Relaxed structures from a DFT study of an O vacancy near the interface of orthorhombic Hf0.5Zr0.5O2(100) on amorphous SiO2

They can include metastable forms and reference structures, such as a clean host or a free molecule. Learned potentials proposed many of the starting structures, and made any amorphous part.

A periodic cell (Hf25O173Si37Zr25, charge -2), relaxed in HSE06:
260
Lattice="11.3069 0 0 0.0483 11.343 0 0 0 25.8547" pbc="T T T"
O 9.699 7.929 0.021
O 2.903 5.956 0.144
O 11.207 10.189 0.053
O 6.719 1.032 0.214
O 4.986 7.582 0.214
O 9.3 1.855 0.31
O 0.372 6.744 0.302
O 7.285 8.827 0.258
O 4.879 4.07 0.429
O 2.452 10.871 0.406
Zr 2.391 1.798 1.005
Zr 9.112 4.087 1.001
Hf 1.1 4.942 1.02
Hf 3.576 9.24 1.06
Zr 11.291 8.54 1.227
Zr 4.639 5.78 1.327
Zr 6.802 10.663 1.342
Hf 5.862 2.721 1.438
Hf 8.221 7.354 1.404
Hf 10.451 0.574 1.477
O 4.187 1.57 1.843
O 1.872 8.399 1.848
O 8.764 10.746 1.771
O 10.911 3.668 1.875
O 6.585 6.169 1.878
O 5.256 10.027 2.389
O 0.924 1.052 2.475
O 7.667 3.278 2.457
O 2.001 3.361 2.457
O 3.139 5.526 2.639
O 8.875 5.574 2.596
O 4.162 7.822 2.616
O 9.88 7.892 2.566
O 10.999 10.186 2.677
O 6.426 0.982 2.801
O 0.679 6.114 2.907
O 7.465 8.686 2.92
O 5.268 4.053 3.006
O 9.785 1.585 3.137
O 2.967 10.62 3.107
Zr 2.426 7.279 3.605
Zr 0.283 2.806 3.675
Zr 7.048 5.081 3.668
Zr 9.239 9.668 3.734
Zr 4.468 0.426 3.767
Hf 5.651 8.534 3.928
Hf 7.922 1.765 4.041
Hf 1.209 10.775 4.023
Hf 3.387 4.058 4.086
Hf 10.314 6.28 4.05
O 1.158 8.692 4.416
O 3.499 2.027 4.5
O 10.326 4.221 4.519
O 5.837 6.517 4.474
O 8.06 11.074 4.53
O 0.599 1.196 5.043
O 5.142 10.221 5.001
O 7.296 3.53 5.061
O 2.76 5.813 5.126
O 9.58 8.066 5.054
O 1.633 3.558 5.214
O 8.464 5.809 5.224
O 3.905 8.072 5.19
O 10.601 10.379 5.23
O 6.185 1.27 5.419
O 7.009 8.79 5.638
O 9.209 2.023 5.743
O 4.725 4.311 5.708
O 0.186 6.5 5.722
Zr 2.441 1.371 6.271
Zr 9.114 4.069 6.289
Zr 4.568 6.387 6.281
Zr 0.131 8.69 6.252
Zr 6.843 10.839 6.297
Hf 3.545 9.766 6.456
Hf 10.403 0.636 6.6
Hf 8.157 7.432 6.581
Hf 5.855 2.92 6.68
Hf 1.367 5.089 6.658
O 6.432 6.284 7.114
O 1.962 8.471 7.09
O 10.907 4.017 7.189
O 8.666 10.89 7.185
O 4.133 1.977 7.312
O 0.78 1.226 7.639
O 9.898 8.011 7.642
O 5.341 10.303 7.645
O 7.63 3.474 7.726
O 3.17 5.679 7.68
O 8.782 5.729 7.848
O 4.284 8.025 7.836
O 11.016 10.255 7.823
O 6.517 1.204 8.026
O 1.897 3.552 8.091
O 2.984 11.079 8.105
O 0.76 6.314 8.339
O 7.504 8.653 8.291
O 9.747 1.798 8.426
O 5.284 4.061 8.448
Zr 2.505 7.454 8.829
Zr 4.739 0.703 8.917
Zr 6.945 5.283 8.9
Zr 9.209 9.784 8.86
Zr 0.159 2.93 8.96
Hf 1.198 10.922 9.096
Hf 10.228 6.473 9.154
Hf 5.676 8.772 9.24
Hf 7.934 1.983 9.347
Hf 3.435 4.07 9.323
O 1.256 8.859 9.611
O 5.721 6.686 9.686
O 10.329 4.428 9.856
O 3.551 2.017 10.023
O 8.311 11.336 9.994
O 0.619 1.268 10.136
O 2.748 5.86 10.246
O 9.613 8.212 10.219
O 5.127 10.524 10.232
O 10.723 10.437 10.337
O 7.315 3.767 10.423
O 8.425 6.038 10.403
O 3.898 8.255 10.532
O 6.204 1.511 10.651
O 1.62 3.575 10.717
O 7.027 9.03 10.92
O 0.045 6.631 10.992
O 2.315 10.914 11.038
O 9.173 2.28 11.149
O 4.68 4.366 11.069
Zr 4.47 6.457 11.419
Zr 0.149 8.73 11.389
Zr 2.176 1.616 11.507
Zr 9.048 4.345 11.487
Hf 9.98 0.471 11.641
Zr 6.75 11.024 11.659
Hf 1.24 5.317 11.837
Hf 8.239 7.629 11.802
Hf 5.91 3.103 12.096
O 6.402 6.444 12.146
Hf 3.374 9.575 12.239
O 1.827 8.335 12.27
O 10.856 4.059 12.544
O 0.259 1.538 12.617
O 8.454 11.194 12.597
O 3.011 5.876 12.819
O 9.907 8.244 12.853
O 10.969 10.394 12.921
O 3.445 1.037 12.979
O 8.785 5.88 12.992
O 6.072 1.329 13.147
O 5.167 10.453 13.064
O 7.443 3.882 13.237
O 4.628 7.804 13.155
O 1.876 3.326 13.321
Si 0.266 2.922 13.417
Si 6.118 7.316 13.543
O 7.298 8.364 13.51
O 4.524 3.46 13.586
Si 4.779 0.557 13.766
O 0.811 5.917 13.77
Si 10.35 9.333 13.985
Si 7.809 5.231 14.128
O 2.733 9.923 14.141
Si 2.29 6.184 14.303
Si 3.161 3.565 14.392
O 6.498 6.112 14.609
O 0.32 8.796 14.804
O 11.002 2.709 14.872
Si 1.899 8.994 15.134
O 9.224 9.625 15.121
O 2.905 4.955 15.171
O 2.546 7.504 15.176
O 4.746 0.702 15.403
O 2.868 2.422 15.511
O 8.679 5.034 15.482
O 0.359 0.325 15.985
Si 11.054 1.794 16.193
Si 4.108 1.859 16.365
O 5.087 3.158 16.549
O 9.537 7.378 16.464
O 9.513 1.587 16.638
Si 9.24 8.968 16.611
Si 9.407 5.792 16.718
O 1.813 9.599 16.666
O 10.799 5.031 17.056
Si 0.57 10.516 17.135
O 0.543 2.655 17.305
O 7.511 3.08 17.374
O 7.817 9.164 17.428
O 10.476 9.702 17.382
Si 6.044 3.584 17.771
O 3.683 1.418 17.876
Si 8.72 2.182 17.904
Si 11.098 3.833 18.116
O 8.629 5.582 18.105
O 6.092 5.163 18.159
O 0.874 11.334 18.507
O 9.76 3.119 18.727
O 8.117 0.964 18.757
Si 7.1 8.918 18.891
Si 7.338 5.812 19.006
O 5.556 2.755 19.067
O 5.487 9.05 19.189
Si 4.252 1.847 19.349
O 0.699 4.339 19.323
O 7.332 7.384 19.295
O 1.34 6.88 19.7
O 7.809 9.953 19.908
Si 8.482 0.044 20.027
O 0.615 9.349 20.035
Si 0.351 10.922 19.981
O 4.699 0.521 20.128
O 10.1 11.192 20.116
O 3.303 2.643 20.408
O 7.461 5.052 20.416
Si 1.198 5.419 20.383
O 3.122 8.7 20.455
Si 1.582 8.214 20.588
Si 4.73 8.78 20.625
O 2.656 5.062 20.941
O 1.01 0.386 21.166
O 8.034 0.821 21.342
O 5.094 4.314 21.27
O 5.249 7.437 21.363
Si 3.576 3.868 21.474
Si 4.695 0.157 21.712
Si 6.608 4.589 21.707
O 0.204 5.511 21.657
O 5.108 9.939 21.693
O 1.042 7.934 22.09
O 7.279 3.23 22.237
O 3.273 0.386 22.375
O 5.75 1.074 22.517
Si 7.259 1.641 22.464
Si 1.702 0.608 22.601
O 6.552 5.751 22.831
Si 0.469 6.6 22.843
Si 5.508 6.995 22.909
O 3.349 3.618 23.056
O 1.388 2.088 23.169
O 4.133 6.62 23.637
O 10.422 6.709 23.701
O 1.253 10.876 23.707
O 8.053 1.383 23.841
O 1.664 6.198 23.822
O 6.202 8.195 23.757
Si 2.487 2.802 24.179
Si 2.875 6.899 24.666
O 3.281 1.678 24.991
O 2.728 8.431 25.128
Si 10.21 6.389 25.302
Si 5.907 8.64 25.272
Si 1.145 11.044 25.303
Si 7.905 1.881 25.352
O 1.857 3.541 25.52
O 10.689 4.756 25.575
O 5.219 10.057 25.639
O 7.43 3.38 25.693
O 0.578 1.163 25.804
O 8.651 5.851 25.834

A periodic cell (Hf50O347Si74Zr50, charge +2), relaxed in HSE06:
521
Lattice="11.3553 11.343 0 -11.2586 11.343 0 0 0 25.8547" pbc="T T T"
O -1.544 19.307 0.02
O 2.954 5.96 0.113
O -1.543 7.948 0.106
O 0.694 12.459 0.051
O 2.94 17.325 0.134
O -0.044 21.568 0.076
O -6.324 7.634 0.227
O 5.049 7.586 0.154
O -4.011 8.845 0.21
O 7.335 8.865 0.219
O 0.039 10.123 0.249
O -4.501 12.402 0.18
O 0.456 6.777 0.277
O 6.811 12.365 0.252
O -1.905 13.161 0.315
O 9.374 13.251 0.293
O 0.418 18.116 0.32
O -8.846 10.902 0.372
O 2.596 10.892 0.43
O 4.915 15.447 0.44
O -6.295 15.478 0.384
Hf 1.147 4.932 0.884
Hf 3.624 9.14 0.865
Zr -2.187 4.143 0.953
Hf -7.739 9.26 1.01
Zr -8.832 13.132 0.96
Zr 2.51 13.165 0.986
Zr -2.118 15.455 0.968
Hf 1.17 16.31 0.962
Zr 0.026 19.91 1.237
Zr 4.671 5.806 1.319
Zr -4.496 10.672 1.273
Zr 4.682 17.179 1.295
Hf -3.105 7.382 1.37
Zr 0.048 8.415 1.412
Zr 6.775 10.633 1.368
Hf 10.507 11.933 1.421
Hf -5.314 14.113 1.352
Hf 5.968 14.125 1.379
Hf -3.032 18.736 1.374
Hf -0.786 11.852 1.486
O -2.551 10.757 1.758
O 8.761 10.795 1.773
O -7.003 12.987 1.79
O -0.376 3.819 1.875
O -4.723 6.172 1.854
O 4.297 12.936 1.908
O -0.328 15.045 1.869
O -4.653 17.572 1.887
O 1.912 19.825 1.88
O 1.966 8.773 2.027
O 0.912 1.101 2.449
O 2.019 3.404 2.425
O -6.032 10.112 2.397
O -3.569 14.676 2.449
O 7.737 14.689 2.441
O 5.04 10.268 2.475
O 2.053 14.71 2.473
O -2.429 5.609 2.585
O 3.107 5.615 2.617
O -7.16 7.903 2.642
O -1.526 7.922 2.614
O 4.219 7.88 2.574
O 1.108 12.261 2.585
O 3.198 16.919 2.623
O -2.365 16.954 2.593
O -1.434 19.307 2.574
O -0.25 21.581 2.702
O 7.36 8.875 2.849
O -0.403 10.172 2.8
O -4.783 12.377 2.754
O 6.593 12.394 2.786
O 0.657 6.525 2.882
O -3.897 8.724 2.906
O 0.724 17.56 2.925
O 5.336 15.394 3.022
O -5.99 15.475 2.963
O -1.488 1.677 3.087
O -8.308 10.812 3.053
O -1.415 12.951 3.124
Zr 0.267 2.865 3.611
Zr 2.461 7.391 3.623
Zr -6.671 11.881 3.623
Zr 0.295 14.194 3.64
Zr 2.452 18.689 3.611
Zr -4.259 5.134 3.659
Zr 9.253 9.745 3.731
Zr -4.197 16.483 3.66
Zr -2.183 9.656 3.757
Zr 4.871 12.024 3.787
Hf 3.42 4.114 4.008
Hf -1.037 6.336 4.04
Hf -5.702 8.619 3.96
Hf 5.621 8.631 3.957
Hf -10.058 10.904 3.99
Hf -3.31 13.175 4.03
Hf 8.078 13.212 4.034
Hf 3.471 15.448 4.024
Hf -0.967 17.667 4.028
Hf 0.984 10.878 4.16
O -0.93 4.29 4.521
O -5.478 6.568 4.466
O 5.848 6.594 4.47
O -7.735 13.384 4.467
O 3.596 13.381 4.493
O -0.888 15.603 4.53
O 1.299 20.16 4.498
O 1.267 8.844 4.574
O -3.209 11.149 4.552
O 8.121 11.163 4.557
O 0.517 1.31 5.028
O -6.246 10.37 5.035
O 5.085 10.387 5.039
O -1.7 19.467 5.047
O 2.758 5.86 5.097
O -1.73 8.106 5.091
O 0.49 12.657 5.119
O -3.965 14.93 5.054
O 7.364 14.925 5.069
O 2.795 17.177 5.106
O 1.687 3.586 5.221
O -2.839 5.851 5.224
O 3.933 8.131 5.219
O 1.742 14.891 5.245
O -2.78 17.186 5.22
O -7.369 8.105 5.257
O -5.063 12.67 5.344
O 6.235 12.669 5.329
O -0.548 21.746 5.274
O -0.617 10.396 5.352
O 2.572 11.127 5.485
O -4.295 8.869 5.616
O 6.987 8.862 5.625
O 0.189 6.552 5.715
O -8.834 11.124 5.72
O 4.746 15.648 5.71
O -6.564 15.654 5.694
O 0.23 17.9 5.715
O -2.107 13.4 5.768
O 9.258 13.414 5.757
Zr -2.189 4.123 6.318
Zr 4.576 6.376 6.278
Zr 0.065 8.604 6.34
Zr -4.468 10.926 6.302
Zr 6.885 10.898 6.32
Zr -8.945 13.173 6.284
Zr 2.357 13.167 6.301
Zr -2.156 15.449 6.314
Zr 4.614 17.715 6.285
Zr 0.121 19.998 6.273
Hf -3.209 7.455 6.61
Hf -7.669 9.708 6.62
Hf 3.646 9.724 6.616
Hf 10.433 12.005 6.624
Hf -3.138 18.798 6.592
Hf 1.368 5.16 6.662
Hf -0.943 12.029 6.701
Hf -5.409 14.256 6.668
Hf 5.907 14.28 6.686
Hf 1.402 16.501 6.662
O -4.891 6.269 7.11
O 1.924 8.646 7.149
O -4.837 17.62 7.102
O 1.963 19.936 7.129
O -0.357 4.03 7.181
O -2.656 10.877 7.211
O 8.69 10.88 7.184
O -7.129 13.128 7.19
O 4.186 13.13 7.178
O -0.318 15.348 7.177
O 0.837 1.17 7.597
O 5.401 10.274 7.643
O 0.889 12.474 7.605
O -1.367 19.329 7.635
O 3.144 5.71 7.674
O -1.437 7.976 7.662
O -5.907 10.263 7.652
O -3.638 14.811 7.719
O 7.68 14.814 7.721
O 3.186 17.031 7.681
O -2.54 5.72 7.847
O 4.271 8.027 7.831
O -2.491 17.067 7.838
O -0.221 21.593 7.827
O 1.987 3.438 7.936
O -7.044 8.01 7.861
O -0.305 10.24 7.869
O 2.035 14.76 7.935
O -4.75 12.543 7.988
O 6.574 12.54 7.965
O 0.756 6.341 8.317
O -3.806 8.601 8.308
O 7.513 8.629 8.285
O 3.049 10.896 8.294
O 0.803 17.637 8.334
O -1.527 1.796 8.415
O -8.238 10.852 8.37
O -1.487 13.143 8.438
O -6.02 15.346 8.41
O 5.293 15.336 8.414
Zr -4.363 5.254 8.929
Zr 2.511 7.466 8.888
Zr -2.107 9.76 8.921
Zr 9.232 9.766 8.892
Zr -4.32 16.593 8.917
Zr 2.546 18.802 8.883
Zr 0.185 2.913 8.961
Zr -6.52 12.012 8.971
Zr 4.801 12.024 8.961
Zr 0.239 14.264 8.973
Hf -1.094 6.441 9.196
Hf -10.082 10.85 9.157
Hf 1.217 10.847 9.161
Hf -1.049 17.788 9.185
Hf -5.615 8.735 9.296
Hf 5.706 8.736 9.284
Hf 3.427 4.06 9.363
Hf -3.343 13.304 9.375
Hf 7.991 13.301 9.357
Hf 3.47 15.411 9.36
O 1.259 20.138 9.647
O -5.603 6.642 9.681
O 5.704 6.649 9.668
O 1.219 8.797 9.658
O -0.984 4.386 9.831
O -0.938 15.728 9.832
O -3.005 11.318 9.985
O 8.305 11.31 9.961
O -7.721 13.342 9.997
O 3.586 13.342 9.987
O 0.64 1.246 10.103
O 0.686 12.59 10.104
O 2.732 5.857 10.244
O -1.699 8.18 10.239
O -6.139 10.501 10.247
O 5.161 10.503 10.223
O -1.656 19.529 10.221
O 2.779 17.201 10.251
O -2.889 6.001 10.405
O -0.592 10.406 10.386
O -3.955 15.085 10.407
O 7.357 15.081 10.406
O -2.842 17.344 10.395
O -0.541 21.75 10.363
O -7.412 8.231 10.537
O 3.895 8.233 10.522
O 1.613 3.57 10.632
O -5.064 12.831 10.636
O 6.245 12.828 10.615
O 1.659 14.916 10.622
O -4.266 8.997 10.921
O 7.028 8.994 10.913
O 0.017 6.582 11.011
O -6.589 15.688 11.043
O 4.716 15.684 11.038
O 0.056 17.927 11.009
O -2.145 2.242 11.138
O -9.044 10.874 11.115
O 2.28 10.877 11.099
O -2.104 13.587 11.152
Zr 4.451 6.44 11.442
Zr 4.499 17.782 11.448
Zr 0.179 20.037 11.448
Zr -2.266 4.308 11.505
Zr 0.128 8.694 11.459
Zr -9.087 12.919 11.526
Zr 2.225 12.919 11.518
Zr -2.218 15.651 11.504
Zr -4.57 10.995 11.693
Zr 6.737 10.996 11.675
Hf -1.279 11.782 11.688
Hf 10.033 11.782 11.67
Hf -3.073 7.593 11.844
Hf -3.025 18.936 11.829
Hf 1.229 5.29 11.863
Hf 1.273 16.638 11.863
O -4.926 6.424 12.147
O 6.378 6.426 12.139
Hf -5.362 14.422 12.124
Hf 5.951 14.423 12.113
O 1.826 8.272 12.279
Hf -7.958 9.537 12.321
Hf 3.349 9.538 12.33
O 1.871 19.61 12.274
O -0.445 4.017 12.521
O -0.397 15.357 12.526
O 0.268 1.511 12.597
O -2.86 11.154 12.605
O 8.447 11.155 12.582
O 0.325 12.853 12.596
O 3.008 5.843 12.828
O 3.052 17.187 12.828
O -1.414 8.216 12.887
O -1.368 19.557 12.871
O -0.301 21.7 12.94
O -2.532 5.84 12.991
O -0.347 10.36 12.96
O -7.799 12.346 12.965
O 3.509 12.345 12.961
O -2.487 17.187 12.982
O -6.139 10.421 13.08
O 5.173 10.425 13.072
O -5.187 12.641 13.136
O 6.122 12.642 13.121
O -6.694 7.781 13.17
O 4.614 7.788 13.16
O -3.815 15.199 13.222
O 7.497 15.195 13.22
O 1.88 3.293 13.285
O 1.938 14.643 13.27
Si 0.267 2.889 13.421
Si 0.328 14.232 13.421
O -4.024 8.334 13.517
O 7.284 8.338 13.503
Si -5.204 7.283 13.565
Si 6.104 7.289 13.555
O -6.746 14.779 13.565
O 4.57 14.783 13.559
O 0.807 5.875 13.775
Si -6.475 11.872 13.786
Si 4.837 11.876 13.779
O 0.852 17.219 13.776
Si -0.967 9.301 14.038
Si -0.923 20.645 14.019
Si -3.499 5.193 14.149
Si -3.452 16.542 14.143
O -8.602 9.883 14.175
O 2.709 9.884 14.185
Si 2.283 6.145 14.325
Si 2.329 17.49 14.325
Si 3.155 3.522 14.396
Si 3.21 14.871 14.386
O -4.822 6.067 14.605
O -4.773 17.419 14.599
O 0.319 8.738 14.816
O 0.36 20.084 14.802
O -0.31 2.669 14.861
O -0.217 14.002 14.87
O 9.205 9.606 15.129
O 2.894 4.906 15.172
O 2.548 7.463 15.189
Si 1.883 8.946 15.194
O -2.093 9.605 15.153
O 2.945 16.251 15.169
O 2.587 18.809 15.19
Si 1.924 20.292 15.181
O -6.508 12.018 15.408
O 4.803 12.027 15.401
O -2.626 5.007 15.486
O -8.397 13.706 15.486
O 2.91 13.71 15.471
O -2.573 16.351 15.475
O -10.921 11.634 15.977
O 0.426 11.629 16.026
Si -0.276 1.76 16.198
Si -0.194 13.098 16.211
Si -7.16 13.171 16.377
Si 4.14 13.176 16.371
O -1.724 18.698 16.439
O -1.777 7.355 16.463
O -6.201 14.483 16.538
O 5.1 14.486 16.544
Si -2.076 8.942 16.649
O -1.746 12.907 16.605
O 9.534 12.911 16.618
Si -2.034 20.283 16.624
Si -1.908 5.772 16.736
O 1.8 9.545 16.712
Si -1.846 17.115 16.719
O 1.834 20.907 16.692
O -0.459 16.345 17.043
O -0.518 5.008 17.061
Si 0.593 21.841 17.147
Si 0.571 10.485 17.189
O 0.526 2.63 17.295
O 0.592 13.972 17.316
O -3.765 14.39 17.325
O -3.5 9.135 17.445
O 7.803 9.133 17.421
O -0.835 9.674 17.411
O 7.525 14.393 17.363
O -0.801 21.02 17.388
Si -5.221 14.906 17.752
Si 6.065 14.908 17.772
O -7.579 12.723 17.881
O 3.699 12.731 17.869
Si -2.558 13.495 17.868
Si 8.738 13.498 17.891
Si -0.232 3.801 18.117
O -2.7 5.564 18.109
Si -0.18 15.149 18.116
O -5.165 16.483 18.138
O -2.629 16.914 18.097
O 6.12 16.484 18.16
O -10.457 11.33 18.503
O 0.894 11.286 18.564
O -1.574 3.09 18.712
O -3.159 12.267 18.708
O 8.145 12.273 18.741
O -1.526 14.435 18.7
Si -4.223 8.896 18.905
Si 7.1 8.899 18.89
Si -3.992 5.792 19.012
Si -3.926 17.135 18.993
O -5.701 14.077 19.051
O 5.566 14.074 19.061
O -5.839 9.04 19.18
O 5.489 9.072 19.165
O 0.671 4.302 19.33
O -4 7.362 19.314
O 7.305 7.36 19.293
Si -6.999 13.168 19.348
Si 4.259 13.173 19.346
O 0.709 15.66 19.333
O 1.32 6.857 19.682
O 1.338 18.217 19.681
O -3.518 9.939 19.919
O 7.83 9.92 19.907
Si 0.324 10.88 20.024
Si -2.796 11.375 19.998
Si 8.516 11.371 20.021
O 0.616 20.685 20.033
Si 0.377 22.262 19.976
O 0.554 9.301 20.087
O -1.226 11.192 20.107
O 10.091 11.229 20.146
O 4.692 11.856 20.148
O -6.541 11.86 20.151
O -3.868 5.022 20.419
Si 1.164 5.4 20.368
O -8.217 8.697 20.412
O 3.111 8.706 20.382
O -7.955 13.976 20.393
O 3.302 13.979 20.394
O -3.788 16.36 20.397
Si 1.214 16.758 20.367
Si 1.588 8.19 20.561
Si -6.612 8.765 20.599
Si 4.714 8.789 20.58
Si 1.602 19.553 20.556
O 2.678 16.418 20.925
O 2.613 5.047 20.956
O -10.22 11.713 21.141
O -6.177 15.691 21.229
O -6.109 7.413 21.341
O 5.233 7.437 21.311
O 1.014 11.65 21.251
O -3.239 12.193 21.294
O 8.036 12.15 21.328
O 5.114 15.634 21.269
Si 3.575 3.87 21.433
Si 3.588 15.211 21.44
O 0.164 5.518 21.645
O -6.237 9.902 21.694
O 5.072 9.919 21.689
Si -6.55 11.473 21.725
Si 4.716 11.482 21.724
Si -4.658 15.921 21.679
Si 6.628 15.911 21.703
O 0.233 16.851 21.658
O 1.156 7.892 22.102
O 1.105 19.274 22.079
O -4.035 14.562 22.263
O 7.291 14.559 22.267
O -7.967 11.73 22.406
O 3.308 11.699 22.436
Si -3.998 12.969 22.446
O 5.773 12.389 22.542
Si 7.277 12.966 22.455
Si -9.544 11.933 22.569
O -5.481 12.347 22.563
Si 1.735 11.885 22.659
O -4.792 5.736 22.828
Si 0.484 6.593 22.816
Si 5.524 6.999 22.838
O -4.703 17.096 22.799
Si 0.503 17.954 22.816
Si -5.823 6.986 22.875
O 3.385 3.611 23.03
O 3.343 14.968 23.031
O 1.403 2.066 23.164
O 1.424 13.358 23.257
O 4.144 6.643 23.59
O 4.165 17.985 23.649
O -0.848 6.798 23.702
O -5.12 8.187 23.731
O 6.233 8.202 23.695
O -10.065 10.866 23.687
O -0.845 18.088 23.694
O 1.65 6.11 23.822
O 1.275 10.819 23.807
O -3.144 12.723 23.807
O 8.09 12.707 23.837
O 1.672 17.55 23.84
Si 2.518 2.791 24.121
Si 2.539 14.144 24.166
Si 2.879 6.839 24.587
Si 2.895 18.258 24.636
O -7.941 13.05 24.992
O 3.403 13.095 25.031
O 2.704 8.373 25.099
O 2.755 19.786 25.145
Si 5.985 8.641 25.203
Si -5.401 8.658 25.227
Si -1.061 6.455 25.282
Si -10.162 11.06 25.268
Si -3.277 13.209 25.311
Si 7.97 13.218 25.334
Si -1.038 17.771 25.282
Si 1.219 10.989 25.397
O 1.87 3.54 25.473
O -0.598 4.812 25.532
O 1.899 14.88 25.526
O 5.276 10.043 25.649
O -6.078 10.079 25.624
O -0.557 16.131 25.559
O -3.749 14.718 25.671
O 7.468 14.719 25.688
O 0.592 1.184 25.783
O -2.64 5.896 25.801
O -2.594 17.233 25.841
